Relaxed structures from a DFT study of cyclo[C(CH2CH3)(SiI2)CHCHCHCH] adsorbed on Si-terminated NiSi2(111)

They can include metastable forms and reference structures, such as a clean host or a free molecule. Learned potentials proposed many of the starting structures, and made any amorphous part.

A slab (C7H9I2Ni48Si97), relaxed in rev-vdW-DF2 with the first 72 atoms held:
163
Lattice="13.3188 0 0 -6.6594 11.5344 0 0 0 30" pbc="T T F"
Si 2.22 0 6
Si 8.879 0 6
Si -1.11 1.922 6
Si 5.549 1.922 6
Si 2.22 3.845 6
Si 8.879 3.845 6
Si -1.11 5.767 6
Si 5.55 5.767 6
Si -4.44 7.69 6
Si 2.22 7.69 6
Si -1.11 9.612 6
Si 5.55 9.612 6
Ni 4.44 0 6.785
Ni 11.099 0 6.785
Ni 1.11 1.922 6.785
Ni 7.769 1.922 6.785
Ni -2.22 3.845 6.785
Ni 4.44 3.845 6.785
Ni 1.11 5.767 6.785
Ni 7.769 5.767 6.785
Ni -2.22 7.69 6.785
Ni 4.44 7.69 6.785
Ni -5.549 9.612 6.785
Ni 1.11 9.612 6.785
Si 0 0 7.57
Si 6.659 0 7.57
Si 3.33 1.922 7.57
Si 9.989 1.922 7.57
Si 0 3.845 7.57
Si 6.659 3.845 7.57
Si -3.33 5.767 7.57
Si 3.33 5.767 7.57
Si 0 7.69 7.57
Si 6.659 7.69 7.57
Si -3.33 9.612 7.57
Si 3.33 9.612 7.57
Si 4.44 0 9.139
Si 11.099 0 9.139
Si 1.11 1.922 9.139
Si 7.769 1.922 9.139
Si -2.22 3.845 9.139
Si 4.44 3.845 9.139
Si 1.11 5.767 9.139
Si 7.769 5.767 9.139
Si -2.22 7.69 9.139
Si 4.44 7.69 9.139
Si -5.549 9.612 9.139
Si 1.11 9.612 9.139
Ni 0 0 9.924
Ni 6.659 0 9.924
Ni 3.33 1.922 9.924
Ni 9.989 1.922 9.924
Ni 0 3.845 9.924
Ni 6.659 3.845 9.924
Ni -3.33 5.767 9.924
Ni 3.33 5.767 9.924
Ni 0 7.69 9.924
Ni 6.659 7.69 9.924
Ni -3.33 9.612 9.924
Ni 3.33 9.612 9.924
Si 2.22 0 10.709
Si 8.879 0 10.709
Si -1.11 1.922 10.709
Si 5.549 1.922 10.709
Si 2.22 3.845 10.709
Si 8.879 3.845 10.709
Si -1.11 5.767 10.709
Si 5.55 5.767 10.709
Si -4.44 7.69 10.709
Si 2.22 7.69 10.709
Si -1.11 9.612 10.709
Si 5.55 9.612 10.709
Si -0.001 0.005 12.29
Si 6.671 0.008 12.277
Si 3.341 1.924 12.284
Si 9.989 1.936 12.275
Si -0.005 3.848 12.284
Si 6.674 3.861 12.289
Si -3.334 5.778 12.273
Si 3.348 5.785 12.284
Si 0.009 7.698 12.284
Si 6.667 7.71 12.275
Si -3.323 9.618 12.277
Si 3.344 9.633 12.273
Ni 2.229 3.846 13.044
Ni -1.129 5.77 13.047
Ni 2.246 7.719 13.045
Ni 2.227 -0.001 13.065
Ni 8.886 0.011 13.068
Ni 5.564 1.927 13.061
Ni 12.193 1.929 13.057
Ni 8.897 3.858 13.083
Ni 5.568 5.796 13.051
Ni -4.437 7.699 13.069
Ni -1.102 9.617 13.056
Ni 5.545 9.613 13.087
Si 1.111 5.784 13.746
Si 4.447 0 13.844
Si 1.1 1.927 13.817
Si 4.452 3.865 13.809
Si 11.1 0.004 13.877
Si 7.784 1.93 13.862
Si -2.208 3.846 13.902
Si 7.774 5.774 13.876
Si -2.222 7.692 13.859
Si 4.443 7.686 13.903
Si 1.12 9.619 13.859
Si 7.764 9.61 13.866
Si -1.107 9.629 15.434
Si 8.886 0.015 15.453
Si 5.578 1.937 15.451
Si 12.202 1.922 15.467
Si 2.22 3.867 15.451
Si 8.919 3.857 15.473
Si -1.117 5.762 15.456
Si 5.567 5.784 15.461
Si -4.438 7.701 15.453
Si 2.244 7.701 15.453
Si 5.535 9.591 15.479
Si -4.452 11.524 15.456
Ni 1.102 5.802 15.973
Ni 4.446 0.009 16.14
Ni 1.094 1.932 16.09
Ni 4.456 3.875 16.077
Ni 7.796 1.941 16.174
Ni -2.167 3.847 16.233
Ni 7.798 5.774 16.189
Ni 4.423 7.648 16.238
Ni -2.226 7.706 16.166
Ni 1.118 9.635 16.167
Ni 7.755 9.605 16.178
Ni 4.435 11.52 16.19
Si 3.328 1.952 16.797
Si 0.017 7.678 16.823
Si 0.017 0.039 16.921
Si 6.656 0.017 16.912
Si 10.011 1.934 16.928
Si 6.634 3.857 16.908
Si -3.301 5.772 16.923
Si 6.655 7.684 16.925
Si -3.327 9.636 16.913
Si 3.326 9.596 16.921
Si 0.139 3.9 17.033
Si 3.229 5.676 17.054
Si 3.022 2.487 19.02
C 0.567 4.24 18.965
C 2.685 5.443 18.989
C 0.358 5.695 19.233
C 1.536 6.365 19.244
H -0.63 6.147 19.349
H 1.65 7.444 19.368
H -0.134 3.578 19.495
C 2.045 4.081 19.468
H 3.598 5.688 19.557
I 1.984 0.491 20.124
I 5.314 2.678 20.052
C 2.058 4.128 21.064
H 2.889 3.507 21.435
H 2.313 5.157 21.359
H 0.434 2.718 21.517
H -0.034 4.436 21.628
C 0.783 3.72 21.799
H 0.986 3.703 22.88

A slab (C7H9I2Ni48Si97), relaxed in rev-vdW-DF2 with the first 72 atoms held:
163
Lattice="13.3188 0 0 -6.6594 11.5344 0 0 0 30" pbc="T T F"
Si 2.22 0 6
Si 8.879 0 6
Si -1.11 1.922 6
Si 5.549 1.922 6
Si 2.22 3.845 6
Si 8.879 3.845 6
Si -1.11 5.767 6
Si 5.55 5.767 6
Si -4.44 7.69 6
Si 2.22 7.69 6
Si -1.11 9.612 6
Si 5.55 9.612 6
Ni 4.44 0 6.785
Ni 11.099 0 6.785
Ni 1.11 1.922 6.785
Ni 7.769 1.922 6.785
Ni -2.22 3.845 6.785
Ni 4.44 3.845 6.785
Ni 1.11 5.767 6.785
Ni 7.769 5.767 6.785
Ni -2.22 7.69 6.785
Ni 4.44 7.69 6.785
Ni -5.549 9.612 6.785
Ni 1.11 9.612 6.785
Si 0 0 7.57
Si 6.659 0 7.57
Si 3.33 1.922 7.57
Si 9.989 1.922 7.57
Si 0 3.845 7.57
Si 6.659 3.845 7.57
Si -3.33 5.767 7.57
Si 3.33 5.767 7.57
Si 0 7.69 7.57
Si 6.659 7.69 7.57
Si -3.33 9.612 7.57
Si 3.33 9.612 7.57
Si 4.44 0 9.139
Si 11.099 0 9.139
Si 1.11 1.922 9.139
Si 7.769 1.922 9.139
Si -2.22 3.845 9.139
Si 4.44 3.845 9.139
Si 1.11 5.767 9.139
Si 7.769 5.767 9.139
Si -2.22 7.69 9.139
Si 4.44 7.69 9.139
Si -5.549 9.612 9.139
Si 1.11 9.612 9.139
Ni 0 0 9.924
Ni 6.659 0 9.924
Ni 3.33 1.922 9.924
Ni 9.989 1.922 9.924
Ni 0 3.845 9.924
Ni 6.659 3.845 9.924
Ni -3.33 5.767 9.924
Ni 3.33 5.767 9.924
Ni 0 7.69 9.924
Ni 6.659 7.69 9.924
Ni -3.33 9.612 9.924
Ni 3.33 9.612 9.924
Si 2.22 0 10.709
Si 8.879 0 10.709
Si -1.11 1.922 10.709
Si 5.549 1.922 10.709
Si 2.22 3.845 10.709
Si 8.879 3.845 10.709
Si -1.11 5.767 10.709
Si 5.55 5.767 10.709
Si -4.44 7.69 10.709
Si 2.22 7.69 10.709
Si -1.11 9.612 10.709
Si 5.55 9.612 10.709
Si 0.012 0.009 12.277
Si 6.658 0.006 12.29
Si 3.329 1.936 12.274
Si 10.001 1.924 12.283
Si 6.655 3.848 12.284
Si 0.014 3.861 12.289
Si -3.311 5.784 12.284
Si 3.326 5.778 12.273
Si 0.008 7.71 12.275
Si 6.668 7.698 12.284
Si -3.316 9.632 12.273
Si 3.336 9.618 12.277
Ni 8.89 3.846 13.043
Ni 5.532 5.77 13.048
Ni -4.414 7.717 13.046
Ni 2.227 0.01 13.068
Ni 8.886 -0.001 13.063
Ni -1.095 1.927 13.062
Ni 5.533 1.93 13.056
Ni 2.238 3.858 13.084
Ni -1.091 5.796 13.052
Ni 2.223 7.699 13.068
Ni -1.114 9.614 13.085
Ni 5.557 9.619 13.055
Si 11.106 0.002 13.844
Si 7.758 1.929 13.815
Si -2.208 3.866 13.812
Si 7.771 5.782 13.751
Si 4.441 0.005 13.877
Si 1.125 1.93 13.863
Si 4.452 3.846 13.905
Si 1.115 5.775 13.875
Si -2.216 7.687 13.902
Si 4.439 7.692 13.858
Si -5.54 9.618 13.858
Si 1.105 9.61 13.864
Si 5.55 9.632 15.432
Si 2.227 0.014 15.452
Si -1.079 1.939 15.452
Si 5.54 1.924 15.466
Si 2.259 3.858 15.475
Si 8.878 3.866 15.453
Si -1.091 5.784 15.461
Si 5.544 5.759 15.458
Si -4.415 7.697 15.455
Si 2.222 7.702 15.452
Si -1.124 9.592 15.476
Si 2.206 11.525 15.454
Ni 7.763 5.795 15.979
Ni 11.103 0.012 16.141
Ni 7.75 1.932 16.087
Ni -2.202 3.877 16.083
Ni 1.138 1.94 16.173
Ni 4.492 3.848 16.239
Ni 1.139 5.776 16.188
Ni -2.234 7.651 16.235
Ni 4.434 7.707 16.165
Ni -5.543 9.634 16.165
Ni 1.096 9.605 16.176
Ni -2.224 11.521 16.19
Si 9.982 1.956 16.791
Si 6.675 7.679 16.814
Si -0.004 0.017 16.912
Si 6.676 0.038 16.915
Si 3.352 1.933 16.928
Si -0.023 3.857 16.912
Si 3.359 5.774 16.924
Si -0.004 7.686 16.924
Si -3.333 9.597 16.92
Si 3.332 9.637 16.913
Si 6.796 3.891 17.057
Si 9.898 5.682 17.058
Si 9.666 2.5 19.009
C 7.235 4.263 19.003
C 9.348 5.484 19.002
C 7.017 5.723 19.2
C 8.191 6.402 19.199
H 6.025 6.172 19.298
H 8.297 7.485 19.297
C 8.724 4.125 19.485
H 6.546 3.615 19.572
H -3.067 5.758 19.573
I 8.499 0.538 20.067
I -1.365 2.549 20.057
C 8.755 4.071 21.059
H 8.283 3.12 21.358
H 9.813 3.991 21.359
H 7.042 5.28 21.733
H 8.581 6.162 21.729
C 8.122 5.179 21.903
H 8.273 4.921 22.963

A slab (C7H9I2Ni48Si97), relaxed in rev-vdW-DF2 with the first 72 atoms held:
163
Lattice="13.3188 0 0 -6.6594 11.5344 0 0 0 30" pbc="T T F"
Si 2.22 0 6
Si 8.879 0 6
Si -1.11 1.922 6
Si 5.549 1.922 6
Si 2.22 3.845 6
Si 8.879 3.845 6
Si -1.11 5.767 6
Si 5.55 5.767 6
Si -4.44 7.69 6
Si 2.22 7.69 6
Si -1.11 9.612 6
Si 5.55 9.612 6
Ni 4.44 0 6.785
Ni 11.099 0 6.785
Ni 1.11 1.922 6.785
Ni 7.769 1.922 6.785
Ni -2.22 3.845 6.785
Ni 4.44 3.845 6.785
Ni 1.11 5.767 6.785
Ni 7.769 5.767 6.785
Ni -2.22 7.69 6.785
Ni 4.44 7.69 6.785
Ni -5.549 9.612 6.785
Ni 1.11 9.612 6.785
Si 0 0 7.57
Si 6.659 0 7.57
Si 3.33 1.922 7.57
Si 9.989 1.922 7.57
Si 0 3.845 7.57
Si 6.659 3.845 7.57
Si -3.33 5.767 7.57
Si 3.33 5.767 7.57
Si 0 7.69 7.57
Si 6.659 7.69 7.57
Si -3.33 9.612 7.57
Si 3.33 9.612 7.57
Si 4.44 0 9.139
Si 11.099 0 9.139
Si 1.11 1.922 9.139
Si 7.769 1.922 9.139
Si -2.22 3.845 9.139
Si 4.44 3.845 9.139
Si 1.11 5.767 9.139
Si 7.769 5.767 9.139
Si -2.22 7.69 9.139
Si 4.44 7.69 9.139
Si -5.549 9.612 9.139
Si 1.11 9.612 9.139
Ni 0 0 9.924
Ni 6.659 0 9.924
Ni 3.33 1.922 9.924
Ni 9.989 1.922 9.924
Ni 0 3.845 9.924
Ni 6.659 3.845 9.924
Ni -3.33 5.767 9.924
Ni 3.33 5.767 9.924
Ni 0 7.69 9.924
Ni 6.659 7.69 9.924
Ni -3.33 9.612 9.924
Ni 3.33 9.612 9.924
Si 2.22 0 10.709
Si 8.879 0 10.709
Si -1.11 1.922 10.709
Si 5.549 1.922 10.709
Si 2.22 3.845 10.709
Si 8.879 3.845 10.709
Si -1.11 5.767 10.709
Si 5.55 5.767 10.709
Si -4.44 7.69 10.709
Si 2.22 7.69 10.709
Si -1.11 9.612 10.709
Si 5.55 9.612 10.709
Si 0.008 0.006 12.276
Si 6.674 0.021 12.273
Si 3.342 1.931 12.278
Si 9.989 1.928 12.29
Si 0.012 3.847 12.284
Si 6.659 3.858 12.274
Si 3.345 5.783 12.29
Si 9.984 5.771 12.284
Si 0.019 7.707 12.284
Si 6.655 7.7 12.273
Si -3.321 9.62 12.284
Si 3.338 9.632 12.275
Ni -1.098 5.77 13.044
Ni 8.86 7.692 13.047
Ni -1.083 9.641 13.045
Ni 2.228 0.005 13.056
Ni 8.876 0.002 13.084
Ni -1.102 1.921 13.062
Ni 5.558 1.933 13.068
Ni 2.235 3.849 13.062
Ni 8.863 3.852 13.055
Ni 5.569 5.78 13.086
Ni 2.239 7.717 13.054
Ni 5.553 9.622 13.068
Si -2.219 7.706 13.747
Si 1.118 1.922 13.844
Si 11.089 3.85 13.812
Si 1.123 5.786 13.813
Si 4.45 0.007 13.859
Si 7.772 1.928 13.878
Si 4.456 3.852 13.864
Si 7.783 5.769 13.907
Si 4.446 7.697 13.875
Si -5.551 9.614 13.859
Si 1.114 9.61 13.898
Si 4.435 11.533 13.864
Si 2.223 0.016 15.434
Si 5.559 1.937 15.453
Si 12.198 1.913 15.452
Si 8.872 3.848 15.465
Si 2.251 3.859 15.454
Si -1.111 5.787 15.451
Si 5.59 5.78 15.478
Si 2.24 7.703 15.464
Si 8.872 7.683 15.457
Si -1.087 9.622 15.452
Si 5.552 9.624 15.453
Si 2.207 11.514 15.474
Ni -2.231 7.722 15.973
Ni 1.117 1.931 16.14
Ni 11.082 3.855 16.081
Ni 1.127 5.794 16.086
Ni 4.448 0.022 16.167
Ni 7.767 1.909 16.191
Ni 4.469 3.862 16.175
Ni 7.826 5.77 16.243
Ni 4.471 7.698 16.187
Ni -5.556 9.629 16.167
Ni 1.096 9.572 16.228
Ni 4.426 11.53 16.176
Si -0.006 3.871 16.797
Si -3.313 9.6 16.823
Si 0.003 0.024 16.913
Si 3.327 1.938 16.912
Si 10.009 1.962 16.912
Si 6.684 3.855 16.93
Si 3.307 5.78 16.917
Si 6.69 7.695 16.924
Si 3.326 9.608 16.923
Si -0.001 11.518 16.92
Si -0.098 7.606 17.033
Si -3.182 5.819 17.054
Si -0.318 4.399 19.021
C -2.713 6.167 18.99
C -0.612 7.4 18.965
C -2.937 7.622 19.247
C -1.768 8.309 19.233
H -1.666 9.39 19.348
H -3.929 8.062 19.372
C -1.212 6.04 19.467
H 0.311 7.677 19.495
H 9.938 5.497 19.556
I 11.702 2.506 20.057
I 1.933 4.314 20.119
C -1.257 6.052 21.064
H -1.127 5.023 21.434
H -2.277 6.338 21.36
H 0.772 6.765 21.516
H -0.489 8.023 21.627
C -0.272 6.959 21.798
H -0.357 6.774 22.88
